Relaxed crystal structures

Mg2InGa (Fm-3m), relaxed in r2SCAN:
{"group": "Fm-3m", "cell": {"a": 6.929}, "sites": [["Ga", "4a", 0, 0, 0], ["Mg", "8c", 0.25, 0.25, 0.25], ["In", "4b", 0.5, 0.5, 0.5]]}

Mg2CdIn (Fm-3m), relaxed in r2SCAN:
{"group": "Fm-3m", "cell": {"a": 7.037}, "sites": [["Cd", "4a", 0, 0, 0], ["Mg", "8c", 0.25, 0.25, 0.25], ["In", "4b", 0.5, 0.5, 0.5]]}

Pd2NbIn (Fm-3m), relaxed in r2SCAN:
{"group": "Fm-3m", "cell": {"a": 6.473}, "sites": [["Nb", "4a", 0, 0, 0], ["Pd", "8c", 0.25, 0.25, 0.25], ["In", "4b", 0.5, 0.5, 0.5]]}

Mg2ZnIn (Fm-3m), relaxed in r2SCAN:
{"group": "Fm-3m", "cell": {"a": 6.843}, "sites": [["Zn", "4a", 0, 0, 0], ["Mg", "8c", 0.25, 0.25, 0.25], ["In", "4b", 0.5, 0.5, 0.5]]}
